Relaxed structures from a DFT study of SiI4 adsorbed on bare W(110)

They can include metastable forms and reference structures, such as a clean host or a free molecule. Learned potentials proposed many of the starting structures, and made any amorphous part.

A slab (I4SiW64), relaxed in r2SCAN+rVV10 with the first 32 atoms held:
69
Lattice="10.9511 0 0 -3.6504 10.3248 0 0 0 28" pbc="T T F"
W 0.913 1.291 5
W 3.65 1.291 5
W 6.388 1.291 5
W 9.126 1.291 5
W 0 3.872 5
W 2.738 3.872 5
W 5.476 3.872 5
W 8.213 3.872 5
W -0.913 6.453 5
W 1.825 6.453 5
W 4.563 6.453 5
W 7.301 6.453 5
W -1.825 9.034 5
W 0.913 9.034 5
W 3.65 9.034 5
W 6.388 9.034 5
W 0 0 7.235
W 2.738 0 7.235
W 5.476 0 7.235
W 8.213 0 7.235
W -0.913 2.581 7.235
W 1.825 2.581 7.235
W 4.563 2.581 7.235
W 7.301 2.581 7.235
W -1.825 5.162 7.235
W 0.913 5.162 7.235
W 3.65 5.162 7.235
W 6.388 5.162 7.235
W -2.738 7.744 7.235
W 0 7.744 7.235
W 2.738 7.744 7.235
W 5.476 7.744 7.235
W 3.674 1.306 9.44
W 0.906 1.302 9.483
W 6.403 1.296 9.473
W 9.141 1.282 9.477
W 0 3.895 9.459
W 2.737 3.881 9.467
W 5.472 3.86 9.46
W 8.218 3.867 9.491
W 4.558 6.447 9.474
W 7.294 6.434 9.461
W -0.934 6.462 9.495
W 1.805 6.463 9.482
W -1.832 9.044 9.477
W 0.909 9.036 9.503
W 3.635 9.024 9.461
W 6.391 9.029 9.488
W 2.757 0.097 11.623
W 1.818 2.609 11.622
W 4.553 2.565 11.611
W 7.27 2.578 11.637
W 6.354 5.14 11.645
W 0.904 5.179 11.628
W 3.645 5.166 11.627
W 5.429 7.758 11.622
W 4.575 10.297 11.628
W 5.465 0.017 11.681
W -0.893 2.599 11.657
W -1.774 5.116 11.668
W 2.762 7.707 11.662
W 8.175 7.713 11.714
W -0.031 7.793 11.755
W -3.619 10.297 11.772
Si -1.921 9.216 13.467
I 9.406 1.088 13.942
I 7.714 5.945 13.935
I 1.666 8.633 14.01
I -1.917 9.231 15.939

A slab (I4SiW64), relaxed in r2SCAN+rVV10 with the first 32 atoms held:
69
Lattice="10.9511 0 0 -3.6504 10.3248 0 0 0 28" pbc="T T F"
W 0.913 1.291 5
W 3.65 1.291 5
W 6.388 1.291 5
W 9.126 1.291 5
W 0 3.872 5
W 2.738 3.872 5
W 5.476 3.872 5
W 8.213 3.872 5
W -0.913 6.453 5
W 1.825 6.453 5
W 4.563 6.453 5
W 7.301 6.453 5
W -1.825 9.034 5
W 0.913 9.034 5
W 3.65 9.034 5
W 6.388 9.034 5
W 0 0 7.235
W 2.738 0 7.235
W 5.476 0 7.235
W 8.213 0 7.235
W -0.913 2.581 7.235
W 1.825 2.581 7.235
W 4.563 2.581 7.235
W 7.301 2.581 7.235
W -1.825 5.162 7.235
W 0.913 5.162 7.235
W 3.65 5.162 7.235
W 6.388 5.162 7.235
W -2.738 7.744 7.235
W 0 7.744 7.235
W 2.738 7.744 7.235
W 5.476 7.744 7.235
W 3.652 1.285 9.437
W 7.307 6.453 9.437
W 0.914 1.283 9.481
W 6.389 1.296 9.481
W 9.135 1.284 9.456
W -0.008 3.867 9.463
W 2.734 3.871 9.487
W 5.461 3.882 9.462
W 8.209 3.87 9.481
W 1.835 6.446 9.486
W -0.908 6.452 9.495
W 4.563 6.457 9.487
W -1.811 9.024 9.472
W 0.915 9.03 9.495
W 3.652 9.044 9.463
W 6.396 9.036 9.481
W 5.444 0.049 11.649
W 8.245 0.002 11.646
W 1.85 2.537 11.618
W 4.542 2.579 11.63
W 7.3 2.582 11.611
W 10.047 2.551 11.646
W 6.383 5.183 11.629
W 9.07 5.176 11.649
W -2.724 7.731 11.643
W 5.525 7.735 11.618
W -0.896 10.316 11.643
W 10.931 0.014 11.654
W 0.89 5.112 11.694
W 0.054 7.706 11.724
W 2.778 7.782 11.694
W 3.61 5.191 11.768
Si 1.996 6.332 13.562
I 5.293 4.001 13.946
I -0.746 4.109 13.977
I -1.47 8.783 13.962
I 3.178 9.658 13.977

A slab (I4SiW64), relaxed in r2SCAN+rVV10 with the first 32 atoms held:
69
Lattice="10.9511 0 0 -3.6504 10.3248 0 0 0 28" pbc="T T F"
W 0.913 1.291 5
W 3.65 1.291 5
W 6.388 1.291 5
W 9.126 1.291 5
W 0 3.872 5
W 2.738 3.872 5
W 5.476 3.872 5
W 8.213 3.872 5
W -0.913 6.453 5
W 1.825 6.453 5
W 4.563 6.453 5
W 7.301 6.453 5
W -1.825 9.034 5
W 0.913 9.034 5
W 3.65 9.034 5
W 6.388 9.034 5
W 0 0 7.235
W 2.738 0 7.235
W 5.476 0 7.235
W 8.213 0 7.235
W -0.913 2.581 7.235
W 1.825 2.581 7.235
W 4.563 2.581 7.235
W 7.301 2.581 7.235
W -1.825 5.162 7.235
W 0.913 5.162 7.235
W 3.65 5.162 7.235
W 6.388 5.162 7.235
W -2.738 7.744 7.235
W 0 7.744 7.235
W 2.738 7.744 7.235
W 5.476 7.744 7.235
W 1.818 6.425 9.44
W 0.919 1.288 9.491
W 3.663 1.279 9.477
W 6.394 1.289 9.488
W 9.142 1.303 9.462
W 0.01 3.879 9.46
W 2.738 3.856 9.473
W 5.48 3.889 9.461
W 8.217 3.878 9.474
W -0.922 6.451 9.467
W 4.56 6.455 9.503
W 7.284 6.469 9.482
W -1.847 9.026 9.459
W 0.9 9.037 9.483
W 3.639 9.037 9.477
W 6.372 9.051 9.496
W -0.902 2.621 11.645
W 1.818 2.611 11.637
W 4.594 2.579 11.628
W 7.272 2.62 11.621
W 0.925 5.178 11.611
W 9.121 5.166 11.627
W -0.028 7.741 11.622
W 2.653 7.693 11.623
W 8.196 7.746 11.628
W 8.229 0.046 11.715
W 3.631 5.166 11.681
W 6.431 5.152 11.662
W -3.589 10.292 11.668
W -0.922 10.301 11.657
W 5.419 7.756 11.754
W 1.862 10.305 11.772
Si 3.444 9.062 13.468
I 3.934 1.093 13.942
I 9.746 1.068 13.934
I 5.191 5.876 14.01
I 3.438 9.056 15.941

A slab (I4SiW64), relaxed in r2SCAN+rVV10 with the first 32 atoms held:
69
Lattice="10.9511 0 0 -3.6504 10.3248 0 0 0 28" pbc="T T F"
W 0.913 1.291 5
W 3.65 1.291 5
W 6.388 1.291 5
W 9.126 1.291 5
W 0 3.872 5
W 2.738 3.872 5
W 5.476 3.872 5
W 8.213 3.872 5
W -0.913 6.453 5
W 1.825 6.453 5
W 4.563 6.453 5
W 7.301 6.453 5
W -1.825 9.034 5
W 0.913 9.034 5
W 3.65 9.034 5
W 6.388 9.034 5
W 0 0 7.235
W 2.738 0 7.235
W 5.476 0 7.235
W 8.213 0 7.235
W -0.913 2.581 7.235
W 1.825 2.581 7.235
W 4.563 2.581 7.235
W 7.301 2.581 7.235
W -1.825 5.162 7.235
W 0.913 5.162 7.235
W 3.65 5.162 7.235
W 6.388 5.162 7.235
W -2.738 7.744 7.235
W 0 7.744 7.235
W 2.738 7.744 7.235
W 5.476 7.744 7.235
W 0.889 1.275 9.44
W 3.657 1.279 9.483
W 6.373 1.298 9.477
W 9.111 1.285 9.473
W 0.003 3.87 9.503
W 2.744 3.862 9.477
W 5.472 3.877 9.488
W 8.228 3.881 9.461
W -0.892 6.442 9.482
W 1.846 6.443 9.496
W 4.569 6.472 9.461
W 7.306 6.459 9.474
W -1.824 9.024 9.467
W 0.913 9.011 9.458
W 3.646 9.039 9.491
W 6.392 9.046 9.46
W 0.01 0.016 11.611
W 8.244 0.003 11.637
W 1.806 2.484 11.623
W 7.289 2.609 11.628
W 6.435 5.148 11.622
W -2.732 7.74 11.627
W 0.009 7.727 11.628
W 5.509 7.766 11.645
W -0.906 10.297 11.622
W -0.903 2.564 11.681
W 3.688 5.193 11.714
W 9.101 5.199 11.662
W 2.687 7.79 11.668
W 1.806 10.308 11.657
W 4.531 2.609 11.772
W 0.943 5.113 11.754
Si 2.833 3.69 13.468
I 6.106 1.494 13.942
I 4.15 6.961 13.935
I -0.757 4.27 14.011
I 2.825 3.682 15.94

A slab (I4SiW64), relaxed in r2SCAN+rVV10 with the first 32 atoms held:
69
Lattice="10.9511 0 0 -3.6504 10.3248 0 0 0 28" pbc="T T F"
W 0.913 1.291 5
W 3.65 1.291 5
W 6.388 1.291 5
W 9.126 1.291 5
W 0 3.872 5
W 2.738 3.872 5
W 5.476 3.872 5
W 8.213 3.872 5
W -0.913 6.453 5
W 1.825 6.453 5
W 4.563 6.453 5
W 7.301 6.453 5
W -1.825 9.034 5
W 0.913 9.034 5
W 3.65 9.034 5
W 6.388 9.034 5
W 0 0 7.235
W 2.738 0 7.235
W 5.476 0 7.235
W 8.213 0 7.235
W -0.913 2.581 7.235
W 1.825 2.581 7.235
W 4.563 2.581 7.235
W 7.301 2.581 7.235
W -1.825 5.162 7.235
W 0.913 5.162 7.235
W 3.65 5.162 7.235
W 6.388 5.162 7.235
W -2.738 7.744 7.235
W 0 7.744 7.235
W 2.738 7.744 7.235
W 5.476 7.744 7.235
W 8.213 3.871 9.432
W 0.927 1.262 9.457
W 3.655 1.288 9.5
W 6.399 1.314 9.463
W 9.131 1.29 9.479
W 0.009 3.857 9.484
W 2.736 3.874 9.48
W 5.467 3.887 9.481
W -0.92 6.428 9.463
W 1.822 6.453 9.504
W 4.556 6.477 9.455
W 7.296 6.454 9.478
W -1.814 9.02 9.496
W 0.913 9.033 9.466
W 3.64 9.048 9.497
W 6.389 9.034 9.469
W 0.04 -0.001 11.63
W -0.892 2.573 11.61
W 4.559 2.603 11.648
W 7.302 2.637 11.62
W 9.129 5.102 11.615
W 6.357 5.167 11.614
W 5.439 7.747 11.628
W 2.776 0 11.715
W 5.512 0.066 11.709
W 1.84 2.526 11.671
W 0.904 5.139 11.676
W 3.657 5.202 11.67
W -0.032 7.675 11.703
W 2.708 7.756 11.703
W 8.133 7.769 11.667
W 4.646 10.297 11.674
Si 0.917 9.027 13.469
I 7.058 1.108 13.933
I -1.593 6.635 13.926
I 2.344 4.148 13.95
I 0.945 8.991 15.938

A slab (I4SiW64), relaxed in rev-vdW-DF2 with the first 32 atoms held:
69
Lattice="10.9873 0 0 -3.6624 10.3589 0 0 0 28.0924" pbc="T T F"
W 0.916 1.295 5.016
W 3.662 1.295 5.016
W 6.409 1.295 5.016
W 9.156 1.295 5.016
W 0 3.885 5.016
W 2.747 3.885 5.016
W 5.494 3.885 5.016
W 8.24 3.885 5.016
W -0.916 6.474 5.016
W 1.831 6.474 5.016
W 4.578 6.474 5.016
W 7.325 6.474 5.016
W -1.831 9.064 5.016
W 0.916 9.064 5.016
W 3.662 9.064 5.016
W 6.409 9.064 5.016
W 0 0 7.259
W 2.747 0 7.259
W 5.494 0 7.259
W 8.24 0 7.259
W -0.916 2.59 7.259
W 1.831 2.59 7.259
W 4.578 2.59 7.259
W 7.325 2.59 7.259
W -1.831 5.179 7.259
W 0.916 5.179 7.259
W 3.662 5.179 7.259
W 6.409 5.179 7.259
W -2.747 7.77 7.259
W 0 7.77 7.259
W 2.747 7.77 7.259
W 5.494 7.77 7.259
W 0.922 1.305 9.492
W 3.662 1.285 9.492
W 6.422 1.285 9.509
W 9.171 1.291 9.513
W -0.005 3.896 9.51
W 2.746 3.9 9.501
W 5.491 3.879 9.501
W 8.228 3.876 9.49
W -0.922 6.481 9.51
W 1.823 6.466 9.508
W 4.565 6.453 9.482
W 7.34 6.47 9.49
W -1.833 9.073 9.515
W 0.919 9.076 9.495
W 3.663 9.061 9.52
W 6.403 9.066 9.504
W 5.474 7.695 11.648
W 0.021 0.044 11.731
W 5.463 0.053 11.69
W 1.8 2.627 11.659
W 4.617 2.575 11.662
W 7.374 2.557 11.662
W 10.035 2.611 11.66
W 0.948 5.144 11.716
W 3.614 5.233 11.701
W 6.442 5.152 11.676
W 9.114 5.18 11.695
W -0.044 7.795 11.666
W 2.775 7.758 11.696
W 8.179 7.79 11.72
W -0.858 10.324 11.696
W 4.633 10.332 11.802
Si 6.419 8.928 13.534
I 1.623 1.058 14.013
I 4.997 4.233 13.984
I -0.461 6.149 13.986
I 2.879 9.479 14.054

A slab (I4SiW64), relaxed in vdW-DF2 with the first 32 atoms held:
69
Lattice="11.2424 0 0 -3.7475 10.5994 0 0 0 28.7448" pbc="T T F"
W 0.937 1.325 5.133
W 3.747 1.325 5.133
W 6.558 1.325 5.133
W 9.369 1.325 5.133
W 0 3.975 5.133
W 2.811 3.975 5.133
W 5.622 3.975 5.133
W 8.431 3.975 5.133
W -0.937 6.625 5.133
W 1.873 6.625 5.133
W 4.684 6.625 5.133
W 7.495 6.625 5.133
W -1.874 9.274 5.133
W 0.937 9.274 5.133
W 3.747 9.274 5.133
W 6.558 9.274 5.133
W 0 0 7.428
W 2.811 0 7.428
W 5.622 0 7.428
W 8.431 0 7.428
W -0.937 2.65 7.428
W 1.873 2.65 7.428
W 4.684 2.65 7.428
W 7.495 2.65 7.428
W -1.874 5.299 7.428
W 0.937 5.299 7.428
W 3.747 5.299 7.428
W 6.558 5.299 7.428
W -2.811 7.95 7.428
W 0 7.95 7.428
W 2.811 7.95 7.428
W 5.622 7.95 7.428
W 0.953 1.339 9.71
W 3.752 1.316 9.73
W 6.57 1.315 9.728
W 9.38 1.326 9.724
W 0.001 3.984 9.735
W 2.806 3.985 9.741
W 5.616 3.969 9.732
W 8.42 3.974 9.715
W -0.944 6.63 9.742
W 1.868 6.614 9.735
W 4.67 6.605 9.704
W 7.504 6.619 9.717
W -1.868 9.278 9.724
W 0.934 9.287 9.727
W 3.748 9.27 9.747
W 6.557 9.28 9.736
W 4.749 2.64 11.936
W 7.556 2.613 11.921
W 10.286 2.653 11.922
W 5.598 7.877 11.937
W -0.063 7.977 11.937
W 0.014 0.039 11.955
W 5.606 0.054 11.972
W 1.819 2.669 11.965
W 0.982 5.244 11.996
W 6.601 5.275 11.957
W 9.319 5.305 11.974
W 3.692 5.361 11.98
W 2.843 7.933 11.959
W 8.369 7.978 11.985
W -0.888 10.565 11.983
W 4.735 10.585 12.053
Si 6.605 9.19 13.799
I 5.09 4.409 14.402
I -0.394 6.235 14.404
I 2.821 9.684 14.497
I 2.203 1.246 14.56
